Relaxed structures: I41/amd In2S3(001) on Pna21 CdP2(100)

1 cell of In2S3(001) on 2 of CdP2(100), with [100] along [01-1]; the film is strained by +0.0% and −4.3% in the plane and +2.9% along its normal. The learned potential PET-MAD placed the film on the substrate, for up to three pairs of terminations. DFT then relaxed up to 6 Å on each side of the interface, with the rest of the substrate held and the rest of the film rigid, and the same atoms of each slab alone.

The interface (16 Cd, 24 In, 32 P and 36 S atoms), relaxed in r2SCAN+rVV10:
108
Lattice="5.1701 5.4024 0 -5.1701 5.4024 0 0 0 56" pbc="T T F"
P -0.648 2.498 6.689
P -0.648 7.901 6.689
Cd -2.375 6.047 6.974
Cd 2.795 6.047 6.974
P -1.759 3.843 7.981
P 3.411 3.843 7.981
P 0.71 1.497 8.133
P 0.71 6.899 8.133
P 1.788 3.017 9.239
P 1.788 8.42 9.239
Cd 0.014 4.845 9.58
Cd 0.014 10.248 9.58
Cd -2.582 7.562 11.473
Cd 2.588 7.562 11.473
P -0.795 5.72 11.808
P 4.375 5.72 11.808
P -1.813 4.176 12.932
P 3.357 4.176 12.932
P 0.772 1.226 13.056
P 0.772 6.628 13.056
P -3.38 5.085 14.18
P 1.79 5.085 14.18
Cd 0.003 3.242 14.515
Cd 0.003 8.645 14.515
Cd -2.582 5.944 16.433
Cd 2.588 5.944 16.433
P -0.795 2.384 16.768
P -0.795 7.786 16.768
P -1.813 3.927 17.891
P 3.357 3.927 17.891
P 0.772 1.475 18.016
P 0.772 6.878 18.016
P 1.79 3.019 19.139
P 1.79 8.421 19.139
Cd 0.003 4.861 19.474
Cd 0.003 10.264 19.474
Cd 2.532 7.5 21.394
Cd -2.583 7.588 21.397
P 4.31 5.628 21.723
P -0.801 5.761 21.702
P -1.982 4.25 22.735
P 0.756 1.15 22.894
P 3.382 4.112 22.964
P 0.718 6.679 23.048
Cd -0.018 3.259 23.959
P 1.748 5.09 24.07
P -3.235 5.294 24.194
Cd 0.228 8.832 24.584
S 1.606 2.482 26.538
S -0.832 4.851 26.539
In 1.761 5.153 26.671
S 1.712 7.715 26.943
S 4.3 5.141 26.961
In -0.868 2.338 27.131
In -2.284 6.293 27.911
S 1.621 5.072 29.421
S -0.96 2.201 29.639
S -3.512 4.937 29.612
In 4.213 4.919 29.551
S -1.022 7.702 29.584
In 1.57 7.699 29.56
In 0.401 3.713 31.071
S 4.187 4.942 32.128
S 1.626 7.73 32.129
In -3.641 4.869 32.296
In -0.888 7.804 32.297
S 1.679 2.154 32.492
S -1.039 5.115 32.492
S -3.49 5.114 34.959
S -1.038 7.561 34.96
In 1.535 2.404 35.155
In -0.894 4.864 35.152
S -0.982 2.329 35.323
S 1.621 4.941 35.322
In 0.32 9.04 36.389
S 1.641 2.336 37.835
S -1.002 4.931 37.836
In -0.971 2.284 37.902
In 1.61 4.986 37.901
S 4.223 5.039 37.97
S 1.585 7.633 37.968
In -2.264 6.337 39.418
S -0.963 2.239 40.48
S 1.603 5.03 40.48
In 4.118 5.104 40.65
In 1.691 7.565 40.65
S -3.625 4.859 40.846
S -0.904 7.816 40.846
S 4.264 4.857 43.311
S 1.546 7.814 43.312
In -3.474 5.101 43.507
In -1.055 7.571 43.51
S 1.603 2.24 43.677
S -0.961 5.029 43.678
In 2.906 6.336 44.741
S -0.964 2.376 46.218
S 1.609 4.889 46.213
S -3.62 5 46.221
S -0.909 7.665 46.221
In 1.665 2.217 46.265
In -1.022 5.044 46.264
In 0.318 9.038 47.954
In -0.981 2.294 48.758
S 1.571 2.375 48.835
S -0.93 4.89 48.836
In 1.622 4.971 48.756
S 4.102 5.131 49.371
S 1.708 7.537 49.365

The strained slab of I41/amd In2S3(001) alone (24 In and 36 S atoms), relaxed in r2SCAN+rVV10:
60
Lattice="5.1701 5.4024 0 -5.1701 5.4024 0 0 0 36" pbc="T T F"
S 1.492 2.417 6.536
S -0.904 4.818 6.537
In -0.99 2.254 7.13
In 1.579 4.981 7.13
S 4.127 5.064 7.06
S 1.632 7.573 7.061
In -2.291 6.319 7.947
In 4.212 4.913 9.63
In 1.549 7.723 9.632
S -0.992 2.18 9.682
S -3.523 4.948 9.675
S 1.582 5.053 9.683
S -1.057 7.688 9.676
In 0.294 3.618 11.193
S 4.161 4.925 12.22
S 1.6 7.713 12.221
In -3.667 4.852 12.388
In -0.914 7.787 12.389
S 1.652 2.138 12.584
S -1.065 5.098 12.584
S -3.516 5.097 15.051
S -1.064 7.544 15.052
In 1.509 2.387 15.247
In -0.92 4.847 15.244
S -1.008 2.312 15.415
S 1.595 4.924 15.414
In 0.294 9.023 16.481
S 1.615 2.319 17.927
S -1.029 4.915 17.927
In -0.998 2.267 17.994
In 1.583 4.969 17.993
S 4.196 5.022 18.062
S 1.558 7.616 18.059
In -2.291 6.32 19.51
S -0.989 2.222 20.572
S 1.577 5.013 20.572
In 4.092 5.087 20.742
In 1.665 7.549 20.741
S -3.651 4.843 20.937
S -0.93 7.799 20.938
S 4.237 4.84 23.403
S 1.52 7.797 23.404
In -3.5 5.084 23.599
In -1.081 7.554 23.602
S 1.576 2.223 23.769
S -0.987 5.012 23.77
In 2.879 6.32 24.833
S -0.991 2.359 26.309
S 1.583 4.872 26.305
S -3.646 4.983 26.312
S -0.935 7.649 26.313
In 1.638 2.2 26.357
In -1.048 5.027 26.355
In 0.292 9.021 28.045
In 1.595 4.954 28.848
In -1.008 2.277 28.85
S 1.545 2.358 28.927
S -0.956 4.874 28.928
S 4.075 5.114 29.463
S 1.681 7.52 29.457
